Relaxed structures: C2/c Bi2Se3O10(11-1) on I-42d CuInTe2(110)

2 cells of Bi2Se3O10(11-1) on 3 of CuInTe2(110), with [1-10] along [1-10]; the film is strained by +4.4% and −1.9% in the plane and −0.2% along its normal. The learned potential PET-MAD placed the film on the substrate, for up to three pairs of terminations. DFT then relaxed up to 6 Å on each side of the interface, with the rest of the substrate held and the rest of the film rigid, and the same atoms of each slab alone.

The interface (32 Bi, 33 Cu, 33 In, 160 O, 48 Se and 66 Te atoms), relaxed in r2SCAN+rVV10:
372
Lattice="5.0725 7.1672 0 -17.7265 7.1672 0 0 0 60.48" pbc="T T F"
Te -12.906 6.181 6.955
Te -5.306 6.181 6.955
Te 2.293 6.181 6.955
Te -0.016 2.795 7.066
Te -10.143 9.963 7.066
Te -2.543 9.963 7.066
Cu -5.442 3.858 7.876
Cu 2.158 3.858 7.876
In -10.654 7.349 7.889
In -3.055 7.349 7.889
In 4.545 7.349 7.889
Cu -7.969 11.025 7.876
Cu -13.72 7.069 9.219
Cu -6.12 7.069 9.219
Cu 1.479 7.069 9.219
Te -3.841 2.514 9.284
Te -13.968 9.681 9.284
Te -6.368 9.681 9.284
In -8.869 3.646 9.414
In -1.269 3.646 9.414
In -11.396 10.814 9.414
Te -8.665 6.421 9.584
Te -1.065 6.421 9.584
Te -11.192 13.589 9.584
Te -12.571 6.36 11.435
Te -4.971 6.36 11.435
Te 2.629 6.36 11.435
In -5.059 3.551 11.589
Cu -10.125 7.165 11.571
Cu -2.525 7.165 11.571
In -15.186 10.718 11.589
In -7.586 10.718 11.589
Cu -12.652 14.332 11.571
Te -0.085 2.565 11.738
Te -10.211 9.732 11.738
Te -2.612 9.732 11.738
Te -8.948 6.149 13.633
Te -1.348 6.149 13.633
Te -11.475 13.316 13.633
Cu -8.863 3.584 13.783
Cu -1.264 3.584 13.783
In -13.927 7.167 13.783
In -6.327 7.167 13.783
In 1.273 7.167 13.783
Cu -11.39 10.751 13.783
Te -3.711 2.81 13.933
Te -13.838 9.977 13.933
Te -6.238 9.978 13.933
Te 0.089 2.81 15.828
Te -10.038 9.977 15.828
Te -2.438 9.977 15.828
In 0 0 15.978
Cu -5.063 3.584 15.978
Cu 2.536 3.584 15.978
In -10.127 7.167 15.978
In -2.527 7.167 15.978
Cu -7.591 10.751 15.978
Te -12.748 6.149 16.129
Te -5.148 6.149 16.129
Te 2.452 6.149 16.129
Te -3.884 2.565 18.023
Te -14.011 9.732 18.023
Te -6.412 9.732 18.023
In -8.863 3.584 18.173
In -1.264 3.584 18.173
Cu -13.927 7.167 18.173
Cu -6.327 7.167 18.173
Cu 1.273 7.167 18.173
In -11.39 10.751 18.173
Te -8.774 6.394 18.324
Te -1.175 6.394 18.324
Te -11.301 13.561 18.324
Te -12.574 6.394 20.218
Te -4.974 6.394 20.218
Te 2.625 6.394 20.218
Cu 0 0 20.369
In -5.063 3.584 20.369
In 2.536 3.584 20.369
Cu -10.127 7.167 20.369
Cu -2.527 7.167 20.369
In -7.591 10.751 20.369
Te -0.085 2.565 20.519
Te -10.211 9.732 20.519
Te -2.612 9.732 20.519
Te -8.948 6.149 22.413
Te -1.348 6.149 22.413
Te -11.475 13.316 22.413
Cu -8.863 3.584 22.564
Cu -1.264 3.584 22.564
In -13.927 7.167 22.564
In -6.327 7.167 22.564
In 1.273 7.167 22.564
Cu -11.39 10.751 22.564
Te -3.711 2.81 22.714
Te -13.838 9.977 22.714
Te -6.238 9.978 22.714
Te 0.127 2.81 24.593
Te -10.043 9.98 24.613
Te -2.459 9.992 24.627
In -0.024 0.014 24.737
In -2.538 7.185 24.741
Cu -5.076 3.576 24.754
In -10.1 7.162 24.773
Cu -15.15 10.736 24.803
Cu -7.601 10.755 24.754
Te -5.156 6.146 24.905
Te 2.446 6.147 24.914
Te -12.739 6.153 24.888
Te -3.84 2.573 26.771
Te -6.464 9.799 26.849
In -1.238 3.547 26.942
Cu -14.01 7.122 26.889
Cu -6.304 7.258 26.902
Te -14.022 9.715 26.891
In -11.417 10.812 26.93
Te -1.1 6.353 27.007
Cu 1.368 7.154 27.029
In -3.796 10.655 27.046
Te -8.726 6.334 27.104
Te -11.385 13.614 27.118
Cu -2.881 7.279 28.485
Cu -10.539 7.299 28.567
In 2.205 4.08 28.745
In -5.045 4.037 28.826
Te -12.678 6.063 28.779
Cu -0.239 0.24 28.931
Te -5.202 6.749 29.175
Te -2.272 9.646 29.172
Te -10.244 9.696 29.237
Te 2.455 6.707 29.267
Te -0.157 2.745 29.393
In -7.434 10.422 29.492
O -5.418 10.323 30.179
O -11.915 14.007 30.668
O -4.065 4.021 30.766
O -13.257 8.567 30.856
Se -13.608 6.93 31.152
Se -4.365 10.59 31.487
O -7.685 9.712 31.636
O -12.228 6.182 31.871
Bi -3.193 6.88 32.025
O -0.988 7.648 32.092
Se -4.614 3.427 32.243
O 1.211 5.862 32.187
O -4.166 8.997 32.228
Bi -12.084 10.024 32.151
Se -12.221 13.893 32.27
O -9.738 11.402 32.384
O -3.413 2.26 32.528
O -10.106 8.825 32.503
O -13.164 12.447 32.458
O -1.41 5.21 32.643
O -1.041 0.53 32.708
Se -8.92 10.015 32.684
O -5.368 11.205 32.725
O 1.173 2.334 32.795
O -7.73 5.58 32.846
Se -0.196 6.351 32.85
O -4.118 4.826 33.191
Bi -1.442 2.59 33.408
O -12.548 8.395 33.513
Bi -11.076 6.648 33.65
Bi 3.017 5.977 34.18
O -3.238 7.281 34.197
O -8.324 9.919 34.207
Se -16.005 9.528 34.334
Bi -5.802 9.52 34.297
Se -7.3 5.815 34.384
O 0.104 6.713 34.417
O -11.947 10.774 34.38
O -6.138 6.997 34.549
O -14.809 10.676 34.51
O -15.277 8.146 34.854
Se -2.457 8.685 34.934
O -2.244 1.133 34.968
O -6.152 11.694 35.043
Se -11.316 12.262 34.983
O -6.522 4.494 35.065
O -12.854 6.416 35.073
O -4.175 2.898 35.173
O 0.388 2.689 35.274
O -8.638 6.187 35.3
O -3.801 9.663 35.296
O -12.724 13.185 35.285
Bi -4.266 5.109 35.484
Bi -13.028 8.933 35.534
O -1.933 4.593 35.681
O -10.821 8.231 35.672
Se -3.68 1.495 35.978
Se -7.494 12.163 36.036
O -2.052 7.957 36.401
O 2.418 5.903 36.499
O -6.472 9.496 36.515
O -10.827 11.631 36.473
Se -1.013 5.186 36.983
Se -9.877 8.77 36.983
O -2.776 2.029 37.3
O -11.639 5.613 37.3
Bi -0.592 1.518 37.423
Bi -9.455 5.101 37.423
O -4.937 4.071 37.526
O -13.8 7.654 37.526
O -4.729 7.689 37.494
O -13.592 11.273 37.494
O -0.632 3.745 37.819
O -9.495 7.328 37.819
Se 2.831 5.122 37.938
Se -6.032 8.705 37.938
O -7.483 3.189 37.973
O -2.337 5.684 38.031
O -16.346 6.772 37.973
O -11.201 9.268 38.031
O -7.025 5.745 38.161
O -15.888 9.329 38.161
Se -6.319 4.273 38.418
O -0.202 7.807 38.39
Se -15.183 7.856 38.418
O -9.066 11.39 38.39
Bi -2.729 7.914 38.531
Bi -11.592 11.498 38.531
O 3.705 6.436 38.717
O -5.158 10.019 38.717
O -0.843 1.816 39.643
O -9.706 5.399 39.643
Bi -3.26 3.918 39.829
Bi -12.123 7.501 39.829
Se 0.324 7.56 39.941
Se -8.539 11.143 39.941
O -5.794 4.027 39.968
O -14.658 7.61 39.968
O 1.034 6.09 40.194
O -7.83 9.674 40.194
O -3.662 6.144 40.318
O -12.526 9.728 40.318
O -3.59 1.48 40.388
Se 0.038 3.129 40.42
O -12.453 5.063 40.388
Se -8.825 6.712 40.42
O -5.358 8.085 40.537
O -14.221 11.668 40.537
O -1.062 7.752 40.83
O -9.925 11.336 40.83
O -1.263 4.147 40.866
Bi 3.459 6.728 40.938
O -10.127 7.731 40.866
Bi -5.404 10.312 40.938
O -3.221 9.793 41.057
O -12.084 13.377 41.057
Se -4.982 6.641 41.372
Se -13.846 10.224 41.372
O 0.395 2.243 41.835
O -8.468 5.827 41.835
O -3.886 3.963 41.939
O -12.749 7.546 41.939
Se -7.376 3.138 42.399
Se -16.24 6.722 42.399
O -4.066 7.149 42.716
O -12.93 10.732 42.716
Bi -1.882 6.637 42.839
Bi -10.745 10.221 42.839
O -2.229 2.058 42.91
O -11.092 5.641 42.91
O 2.636 5.607 42.941
O -6.228 9.19 42.941
O -1.922 8.864 43.235
O -10.786 12.447 43.235
Se -3.532 3.074 43.354
O -8.7 3.636 43.447
O 0.089 4.724 43.389
Se -12.395 6.657 43.354
O -17.564 7.22 43.447
O -8.774 8.308 43.389
O 0.548 7.281 43.577
O -8.315 10.864 43.577
O -6.565 5.758 43.806
Se 1.253 5.808 43.834
O -15.428 9.342 43.806
Se -7.61 9.392 43.834
Bi -0.229 2.283 43.947
Bi -9.092 5.866 43.947
O -2.658 4.388 44.133
O -11.521 7.971 44.133
O -2.133 6.935 45.059
O -10.996 10.519 45.059
Bi -4.551 9.037 45.245
Bi -13.414 12.62 45.245
Se -6.039 5.512 45.357
O 1.778 5.562 45.383
Se -14.902 9.096 45.357
O -7.085 9.146 45.383
O -5.329 4.042 45.61
O -14.193 7.626 45.61
O -1.162 0.513 45.734
O -10.025 4.097 45.734
O -4.88 6.599 45.804
Se -1.253 8.248 45.836
O -13.744 10.182 45.804
Se -10.116 11.832 45.836
O -2.858 2.453 45.953
O -11.721 6.037 45.953
O 1.438 2.121 46.246
O -7.425 5.704 46.246
O -2.554 9.267 46.281
O -11.417 12.85 46.281
Bi -2.904 4.68 46.353
Bi -11.767 8.264 46.353
O -0.721 4.161 46.473
O -9.584 7.745 46.473
Se -2.482 1.009 46.788
Se -11.345 4.593 46.788
O 3.571 5.4 47.341
O -0.853 7.441 47.264
O -5.293 8.984 47.341
O -9.716 11.024 47.264
Se 0.216 4.671 47.785
Se -8.648 8.254 47.785
O -1.558 1.583 48.1
O -10.421 5.167 48.1
Bi 0.667 1.045 48.264
Bi -8.196 4.629 48.264
O -3.827 3.581 48.396
O -12.691 7.165 48.396
O -3.44 7.411 48.416
O -12.303 10.995 48.416
O 0.554 3.26 48.685
O -8.309 6.844 48.685
O -1.152 5.143 48.808
Se -4.831 8.289 48.813
O -10.015 8.727 48.808
Se -13.695 11.873 48.813
O -5.875 5.246 49.035
O -14.738 8.83 49.035
O -6.332 2.684 49.104
O -15.195 6.268 49.104
Se -5.151 3.805 49.388
O 1.155 7.026 49.369
Se -14.014 7.388 49.388
O -7.708 10.609 49.369
Bi -1.479 7.386 49.544
O -4.207 9.797 49.487
Bi -10.343 10.97 49.544
O -13.07 13.38 49.487
Bi -2.003 3.562 50.297
Bi -10.866 7.146 50.297
O 0.458 1.215 50.494
O -8.405 4.798 50.494
O -4.527 3.65 50.898
O -2.44 5.632 50.902
O -13.39 7.233 50.898
O -11.304 9.216 50.902
Se 1.559 7.037 50.966
Se -7.304 10.62 50.966
O -2.285 0.998 51.259
O -11.148 4.582 51.259
O -3.305 7.986 51.306
O -12.168 11.569 51.306
O 2.423 5.657 51.387
O -6.441 9.241 51.387
Bi 4.58 6.597 51.647
Bi -4.283 10.18 51.647
O -0.303 3.534 51.688
O -9.166 7.118 51.688
Se 0.967 2.403 51.768
Se -7.897 5.987 51.768
O 0.203 7.295 51.806
O -8.661 10.879 51.806
Se -3.566 6.432 52.103
Se -12.429 10.016 52.103
O 0.57 1.375 52.995
O -8.293 4.958 52.995
O -2.761 6.485 53.491
O -11.624 10.069 53.491

The strained slab of C2/c Bi2Se3O10(11-1) alone (32 Bi, 160 O and 48 Se atoms), relaxed in r2SCAN+rVV10:
240
Lattice="5.0725 7.1672 0 -17.7265 7.1672 0 0 0 38.4" pbc="T T F"
O 4.548 6.913 7.621
O -4.347 10.487 7.619
O -4.002 4.778 8.092
O -12.859 8.362 8.089
Se -3.648 10.488 9.058
Se -12.498 14.073 9.069
Se -4.468 3.759 9.3
O 1.363 6.047 9.3
Se -13.329 7.344 9.295
O -7.498 9.631 9.3
O -3.235 2.595 9.428
O -12.097 6.179 9.426
Bi -3.017 6.72 9.435
Bi -11.879 10.303 9.434
O -0.853 7.708 9.689
O -9.714 11.293 9.688
O -1.234 5.205 9.829
O -10.097 8.79 9.828
O -4.032 8.933 9.807
O -12.896 12.517 9.809
Se 0.001 6.332 10.125
Se -8.86 9.917 10.124
O -1.064 0.554 10.181
O 1.028 2.545 10.188
O -9.928 4.139 10.182
O -7.835 6.127 10.188
O -3.975 4.945 10.589
O -12.838 8.528 10.586
Bi -1.507 2.607 10.788
Bi -10.369 6.192 10.787
Bi 3.061 5.957 11.525
Bi -5.802 9.54 11.526
O -3.106 7.115 11.604
O -11.969 10.701 11.603
Se 1.642 2.381 11.699
Se -7.221 5.964 11.699
O 0.387 6.351 11.724
O -8.474 9.935 11.723
O -6.51 4.517 12.043
O -6.04 7.08 11.989
O -15.373 8.101 12.042
O -14.903 10.665 11.988
O -2.356 1.049 12.277
O -11.217 4.632 12.274
Se -2.473 8.625 12.262
Se -11.336 12.21 12.262
O -4.103 2.899 12.403
O -12.965 6.483 12.401
O 0.315 2.602 12.686
O -8.549 6.184 12.685
O -3.863 9.509 12.668
O -12.726 13.094 12.665
Bi -4.178 5.113 12.812
Bi -13.041 8.696 12.811
O -1.956 4.572 12.978
O -10.819 8.155 12.978
Se 1.338 8.657 13.292
Se -7.523 12.241 13.29
O -1.997 7.955 13.74
O -10.86 11.542 13.74
O 2.406 5.912 13.817
O -6.457 9.495 13.817
Se -1.038 5.165 14.287
Se -9.901 8.748 14.287
O -2.8 2.008 14.604
O -11.663 5.591 14.604
Bi -0.616 1.496 14.727
Bi -9.479 5.08 14.727
O -4.961 4.049 14.829
O -13.825 7.633 14.829
O -4.753 7.668 14.798
O -13.616 11.251 14.798
O -0.656 3.723 15.123
O -9.519 7.307 15.123
Se 2.807 5.1 15.241
Se -6.056 8.684 15.241
O -7.508 3.167 15.277
O -2.362 5.663 15.335
O -16.371 6.751 15.277
O -11.225 9.246 15.335
O -7.049 5.723 15.465
O -15.912 9.307 15.465
Se -6.344 4.251 15.722
Se -15.207 7.835 15.722
O -0.226 7.785 15.694
O -9.09 11.368 15.694
Bi -2.753 7.893 15.834
Bi -11.616 11.476 15.834
O 3.681 6.414 16.021
O -5.182 9.998 16.021
O -0.867 1.794 16.947
O -9.73 5.378 16.947
Bi -3.284 3.896 17.133
Bi -12.148 7.479 17.133
Se 0.3 7.538 17.244
Se -8.563 11.122 17.244
O -5.819 4.005 17.271
O -14.682 7.589 17.271
O 1.009 6.069 17.498
O -7.854 9.652 17.498
O -3.687 6.123 17.622
O -12.55 9.707 17.622
Se 0.014 3.107 17.724
Se -8.85 6.691 17.724
O 1.458 8.625 17.692
O -7.405 12.209 17.692
O -5.382 8.063 17.841
O -14.245 11.647 17.841
O -1.086 7.731 18.134
O -9.949 11.314 18.134
O -1.288 4.126 18.169
Bi 3.435 6.707 18.241
O -10.151 7.709 18.169
Bi -5.429 10.29 18.241
O -3.245 9.771 18.361
O -12.108 13.355 18.361
Se -5.007 6.619 18.676
Se -13.87 10.203 18.676
O 0.371 2.221 19.139
O -8.492 5.805 19.139
O -3.91 3.941 19.243
O -12.774 7.525 19.243
Se -7.401 3.117 19.703
Se -16.264 6.7 19.703
O -4.091 7.127 20.02
O -12.954 10.711 20.02
Bi -1.906 6.616 20.143
Bi -10.77 10.199 20.143
O -2.253 2.036 20.214
O -11.116 5.62 20.214
O 2.611 5.585 20.245
O -6.252 9.169 20.245
O -1.947 8.842 20.539
O -10.81 12.426 20.539
Se -3.556 3.052 20.657
O 0.065 4.703 20.693
Se -12.419 6.636 20.657
O -8.798 8.286 20.693
O -8.725 3.615 20.751
O -17.588 7.198 20.751
O 0.524 7.259 20.881
O -8.34 10.843 20.881
O -6.59 5.737 21.11
Se 1.229 5.787 21.137
O -15.453 9.32 21.11
Se -7.634 9.37 21.137
Bi -0.253 2.261 21.25
Bi -9.116 5.845 21.25
O -2.682 4.366 21.437
O -11.545 7.95 21.437
O -2.157 6.913 22.363
O -11.021 10.497 22.363
Bi -4.575 9.015 22.549
Bi -13.438 12.599 22.549
Se -6.063 5.49 22.66
O 1.754 5.541 22.687
Se -14.927 9.074 22.66
O -7.109 9.124 22.687
O -5.354 4.021 22.914
O -14.217 7.604 22.914
O -1.187 0.491 23.038
O -10.05 4.075 23.038
O -4.905 6.577 23.108
Se -1.277 8.226 23.139
O -13.768 10.161 23.108
Se -10.14 11.81 23.139
O -2.882 2.432 23.257
O -11.745 6.015 23.257
O 1.414 2.099 23.55
O -7.449 5.683 23.55
O -2.578 9.245 23.585
O -11.441 12.829 23.585
Bi -2.928 4.659 23.657
Bi -11.792 8.242 23.657
O -0.745 4.14 23.777
O -9.608 7.723 23.777
Se 2.566 8.155 24.092
Se -6.297 11.739 24.092
O 3.546 5.378 24.645
O -0.877 7.419 24.568
O -5.317 8.962 24.645
O -9.74 11.002 24.568
Se 0.191 4.649 25.089
Se -8.672 8.232 25.089
O -1.582 1.562 25.404
O -10.445 5.145 25.404
Bi 0.643 1.024 25.568
Bi -8.22 4.607 25.568
O -3.852 3.56 25.7
O -12.715 7.143 25.7
O -3.464 7.39 25.72
O -12.327 10.973 25.72
O 0.53 3.239 25.989
O -8.333 6.823 25.989
O -1.176 5.122 26.112
Se -4.856 8.268 26.116
O -10.04 8.705 26.112
Se -13.719 11.851 26.116
O -5.899 5.224 26.339
O -14.762 8.808 26.339
O -6.356 2.662 26.408
O -15.219 6.246 26.408
Se -5.175 3.783 26.692
O 1.131 7.004 26.673
Se -14.038 7.367 26.692
O -7.732 10.588 26.673
Bi -1.504 7.365 26.848
O -4.231 9.775 26.79
Bi -10.367 10.948 26.848
O -13.094 13.359 26.79
Bi -2.027 3.541 27.601
Bi -10.891 7.124 27.601
O 0.434 1.193 27.798
O -8.429 4.777 27.798
O -4.551 3.628 28.202
O -2.465 5.61 28.206
O -13.414 7.212 28.202
O -11.328 9.194 28.206
Se 1.535 7.015 28.27
Se -7.328 10.599 28.27
O -2.309 0.976 28.563
O -11.172 4.56 28.563
O -3.329 7.964 28.61
O -12.192 11.547 28.61
O 2.398 5.636 28.691
O -6.465 9.219 28.691
O -0.327 3.513 28.992
Bi 4.556 6.575 28.951
O -9.19 7.096 28.992
Bi -4.307 10.159 28.951
Se 0.942 2.382 29.071
Se -7.921 5.965 29.071
O 0.178 7.274 29.11
O -8.685 10.857 29.11
Se -3.59 6.41 29.406
Se -12.453 9.994 29.406
O 0.546 1.353 30.299
O -8.318 4.937 30.299
O -2.785 6.464 30.795
O -11.649 10.047 30.795

The interface (32 Bi, 33 Cu, 33 In, 160 O, 48 Se and 66 Te atoms), relaxed in r2SCAN+rVV10:
372
Lattice="5.0725 7.1672 0 -17.7265 7.1672 0 0 0 60.48" pbc="T T F"
Te -12.906 6.181 6.929
Te -5.306 6.181 6.929
Te 2.293 6.181 6.929
Te -0.016 2.795 7.039
Te -10.143 9.963 7.039
Te -2.543 9.963 7.039
Cu -5.442 3.858 7.849
Cu 2.158 3.858 7.849
Cu -7.969 11.025 7.849
In -10.654 7.349 7.862
In -3.055 7.349 7.862
In 4.545 7.349 7.862
Cu -13.72 7.069 9.193
Cu -6.12 7.069 9.193
Cu 1.479 7.069 9.193
Te -3.841 2.514 9.257
Te -13.968 9.681 9.257
Te -6.368 9.681 9.257
In -8.869 3.646 9.388
In -1.269 3.646 9.388
In -11.396 10.814 9.388
Te -8.665 6.421 9.557
Te -1.065 6.421 9.557
Te -11.192 13.589 9.557
Te -12.571 6.36 11.408
Te -4.971 6.36 11.408
Te 2.629 6.36 11.408
Cu -10.125 7.165 11.544
Cu -2.525 7.165 11.544
Cu -12.652 14.332 11.544
In -5.059 3.551 11.563
In -15.186 10.718 11.563
In -7.586 10.718 11.563
Te -0.085 2.565 11.711
Te -10.211 9.732 11.711
Te -2.612 9.732 11.711
Te -8.948 6.149 13.606
Te -1.348 6.149 13.606
Te -11.475 13.316 13.606
Cu -8.863 3.584 13.756
Cu -1.264 3.584 13.756
In -13.927 7.167 13.756
In -6.327 7.167 13.756
In 1.273 7.167 13.756
Cu -11.39 10.751 13.756
Te -3.711 2.81 13.906
Te -13.838 9.977 13.906
Te -6.238 9.978 13.906
Te 0.089 2.81 15.801
Te -10.038 9.977 15.801
Te -2.438 9.977 15.801
In 0 0 15.951
Cu -5.063 3.584 15.951
Cu 2.536 3.584 15.951
In -10.127 7.167 15.951
In -2.527 7.167 15.951
Cu -7.591 10.751 15.951
Te -12.748 6.149 16.102
Te -5.148 6.149 16.102
Te 2.452 6.149 16.102
Te -3.884 2.565 17.996
Te -14.011 9.732 17.996
Te -6.412 9.732 17.996
In -8.863 3.584 18.147
In -1.264 3.584 18.147
Cu -13.927 7.167 18.147
Cu -6.327 7.167 18.147
Cu 1.273 7.167 18.147
In -11.39 10.751 18.147
Te -8.774 6.394 18.297
Te -1.175 6.394 18.297
Te -11.301 13.561 18.297
Te -12.574 6.394 20.191
Te -4.974 6.394 20.191
Te 2.625 6.394 20.191
Cu 0 0 20.342
In -5.063 3.584 20.342
In 2.536 3.584 20.342
Cu -10.127 7.167 20.342
Cu -2.527 7.167 20.342
In -7.591 10.751 20.342
Te -0.085 2.565 20.492
Te -10.211 9.732 20.492
Te -2.612 9.732 20.492
Te -8.948 6.149 22.387
Te -1.348 6.149 22.387
Te -11.475 13.316 22.387
Cu -8.863 3.584 22.537
Cu -1.264 3.584 22.537
In -13.927 7.167 22.537
In -6.327 7.167 22.537
In 1.273 7.167 22.537
Cu -11.39 10.751 22.537
Te -3.711 2.81 22.687
Te -13.838 9.977 22.687
Te -6.238 9.978 22.687
Te -2.422 9.978 24.531
Te 0.114 2.792 24.57
Te -10.069 10.007 24.639
Cu -5.066 3.594 24.721
In -10.152 7.193 24.718
In -2.527 7.177 24.723
Cu -7.606 10.77 24.732
Te 2.503 6.101 24.849
Cu -15.162 10.701 24.757
In -12.611 14.313 24.766
Te -12.773 6.17 24.947
Te -5.147 6.152 24.872
Te -3.87 2.504 26.702
Te -6.346 9.726 26.729
Te -14.044 9.655 26.822
In -8.797 3.607 26.876
In -1.32 3.603 26.852
Cu 1.419 7.131 26.908
Cu -6.283 7.165 26.942
Te -8.747 6.41 27.041
Te -1.075 6.408 27.002
In -11.435 10.702 27.045
Cu -13.875 7.085 27.147
Te -11.292 13.528 27.156
Cu -0.509 0.221 28.479
Cu -2.745 7.496 28.512
Cu -10.457 7.298 28.646
In 2.154 3.774 28.804
In -7.723 10.95 28.79
In -5.043 3.735 28.914
Te -4.974 6.459 29.005
Te 2.346 6.483 29.199
Te -2.534 9.899 29.213
Te -0.363 2.634 29.273
Te -12.693 6.455 29.373
Te -10.139 9.681 29.388
O -14.52 10.025 30.458
O -5.297 9.279 30.608
O -4.348 3.581 30.996
O -16.003 7.905 31.349
O -11.244 12.369 31.526
Bi -6.929 6.488 31.707
Se -15.233 9.293 31.767
Bi -13.078 13.714 31.875
Se -4.589 8.896 32.016
O -2.938 8.934 32.206
O -9.249 5.954 32.31
O -4.876 7.262 32.322
Se -11.79 10.944 32.31
Se -5.265 3.301 32.383
O -6.473 4.568 32.406
O -11.56 7.33 32.442
O -0.137 7.26 32.373
O 1.494 3.15 32.561
O 2.33 6.114 32.578
Bi -13.537 6.537 32.671
Bi -2.121 6.584 32.726
O -13.947 8.864 32.716
O -13.21 11.771 32.922
O -1.093 4.668 33.033
O -7.437 11.719 32.965
Se -10.032 7.18 33.212
O -5.271 9.796 33.208
Se 1.319 7.227 33.354
O -4.125 3.844 33.535
O -10.665 10.826 33.582
O -0.526 0.403 33.806
O -7.208 7.172 33.782
Se -1.34 3.484 34.219
Se -7.678 10.67 34.262
Bi -9.302 4.297 34.618
Bi 2.217 4.314 34.587
O -10.375 6.253 34.611
O 0.92 6.218 34.67
O -4.942 6.126 34.823
O -13.205 7.294 34.829
O -1.876 7.31 34.788
O -11.212 13.317 34.766
O -6.474 2.817 35.032
O 0.143 3.486 35.042
O -12.858 10.038 35.127
Se -6.309 7.035 35.24
O -6.288 10.938 35.241
Se -17.56 7.132 35.316
O -8.666 11.656 35.289
O -2.222 4.442 35.389
O -15.25 9.013 35.458
O -3.845 9.037 35.512
O -3.498 1.8 35.61
Se -13.65 8.699 35.639
Se -2.253 8.729 35.649
O -9.826 8.976 35.613
Bi -4.419 4.167 35.77
Bi -10.822 11.305 35.753
O -7.307 5.772 35.932
O 4.106 5.892 35.866
O -9.491 4.381 36.859
O 1.908 4.381 36.859
Bi -12.277 5.962 37.046
Bi -0.878 5.962 37.046
Se -3.121 1.37 37.157
O -13.223 8.315 37.184
O -1.824 8.315 37.184
Se -9.448 8.537 37.157
O -1.499 1.19 37.411
O -7.826 8.357 37.411
O -3.112 5.601 37.535
O -9.439 12.768 37.535
Se 0.963 3.114 37.636
O -10.088 7.083 37.604
O 1.312 7.083 37.604
Se -5.364 10.281 37.636
O -5.505 6.554 37.753
O -11.832 13.722 37.753
O -3.763 2.613 38.047
O -10.09 9.78 38.047
O -0.431 4.002 38.082
O -6.758 11.169 38.082
Bi -7.621 5.858 38.154
Bi 3.778 5.857 38.154
O -6.406 3.971 38.274
O -12.733 11.138 38.274
Se -15.418 6.68 38.588
Se -4.019 6.68 38.588
O 1.917 3.071 39.051
O -4.41 10.238 39.051
O -12.528 6.537 39.155
O -1.129 6.537 39.155
Se -6.585 2.936 39.616
Se -12.912 10.103 39.616
O -4.193 5.648 39.932
O -10.52 12.815 39.932
Bi -2.985 3.758 40.056
O -10.181 5.607 40.126
O 1.219 5.607 40.126
Bi -9.312 10.925 40.056
O -6.837 7.007 40.158
O 4.562 7.007 40.158
O -5.098 3.055 40.451
O -11.425 10.223 40.451
O -0.525 2.534 40.606
Se -11.572 6.498 40.57
Se -0.172 6.498 40.57
O -6.852 9.701 40.606
O -7.494 4.019 40.664
O -13.821 11.186 40.664
O -2.783 1.252 40.794
O -9.11 8.419 40.794
O -15.113 8.467 41.022
O -3.713 8.467 41.022
Se -1.16 1.077 41.05
Se -7.487 8.244 41.05
Bi 1.672 3.647 41.163
Bi -4.655 10.814 41.163
O -12.521 5.237 41.35
O -1.121 5.237 41.35
O -3.349 3.895 42.275
O -9.676 11.062 42.275
Bi -6.135 5.476 42.462
Bi -12.462 12.644 42.462
O -0.754 0.663 42.6
O -7.081 7.83 42.6
Se -14.705 8.052 42.573
Se -3.306 8.052 42.573
O -13.083 7.872 42.827
O -1.683 7.872 42.827
O -8.369 5.115 42.951
O 3.03 5.115 42.951
O -15.345 6.598 43.02
O -3.945 6.598 43.02
Se -4.294 2.628 43.052
Se -10.621 9.796 43.052
O -10.762 6.069 43.169
O 0.637 6.069 43.169
O -5.688 3.517 43.498
O -15.347 9.295 43.462
O -3.948 9.295 43.462
O -12.015 10.684 43.498
Bi -12.878 5.372 43.57
Bi -1.479 5.372 43.57
O -0.263 3.486 43.689
O -6.59 10.653 43.689
Se -9.276 6.195 44.004
Se 2.123 6.195 44.004
O -3.34 2.586 44.467
O -9.667 9.753 44.467
O -6.386 6.052 44.571
O -12.713 13.219 44.571
Se -0.442 2.451 45.032
Se -6.769 9.618 45.032
O -9.45 5.162 45.348
O 1.949 5.162 45.348
O -4.038 5.122 45.542
Bi -14.569 10.44 45.472
Bi -3.169 10.44 45.472
O -10.365 12.289 45.542
O -12.094 6.522 45.574
O -0.695 6.522 45.574
O 1.044 2.57 45.867
O -5.283 9.737 45.867
Se -5.429 6.013 45.986
O -12.109 9.216 46.022
O -0.71 9.216 46.022
Se -11.757 13.18 45.986
O -1.352 3.534 46.08
O -7.679 10.701 46.08
O -14.368 7.934 46.21
O -2.968 7.934 46.21
O -8.97 7.981 46.438
O 2.429 7.981 46.438
Se -12.744 7.758 46.466
Se -1.345 7.758 46.466
Bi -3.585 3.161 46.579
Bi -9.912 10.328 46.579
O -6.378 4.752 46.766
O -12.705 11.919 46.766
O -14.924 10.469 47.706
O -3.525 10.469 47.706
Bi -11.417 4.98 47.837
Bi -0.018 4.98 47.837
O -12.35 7.325 48.006
O -0.95 7.325 48.006
Se -8.553 7.567 47.979
Se 2.847 7.567 47.979
O -2.219 4.707 48.206
O -6.961 7.263 48.191
O 4.439 7.263 48.191
O -8.546 11.874 48.206
Se -15.981 9.205 48.314
Se -4.581 9.205 48.314
O -4.6 5.584 48.562
O -9.404 6.299 48.551
O 1.996 6.299 48.551
O -10.927 12.751 48.562
O -2.633 1.819 48.823
O 0.428 2.973 48.824
O -8.96 8.986 48.823
O -5.899 10.14 48.824
O -5.438 2.905 49.061
Bi -6.642 4.802 49.082
O -11.765 10.072 49.061
Bi -12.969 11.969 49.082
Se -3.109 5.63 49.394
Se -9.436 12.797 49.394
O -15.152 8.904 49.793
O -3.752 8.904 49.793
O -11.639 5.364 50.022
O -0.24 5.364 50.022
Se -12.116 9.042 50.389
Se -0.716 9.042 50.389
O -3.303 4.468 50.596
O -9.63 11.635 50.596
O -9.071 4.534 50.66
O 2.329 4.534 50.66
Bi -2.296 2.474 50.891
Bi -8.623 9.642 50.891
O -5.955 5.968 51.029
O -12.283 13.135 51.029
O -4.3 1.848 51.284
O -6.756 2.951 51.273
Se -10.473 5.406 51.272
Se 0.926 5.406 51.272
O -10.627 9.015 51.284
O -13.083 10.118 51.273
O 0.273 1.48 51.399
O -6.054 8.648 51.399
O -8.262 7.363 51.459
O 3.138 7.363 51.459
Bi -15.479 9.802 51.725
Bi -4.08 9.802 51.725
Se -6.659 7.162 51.923
Se 4.74 7.162 51.923
O 0.442 4.093 52.232
O -5.885 11.26 52.232
O -6.448 6.963 53.499
O -12.775 14.131 53.499
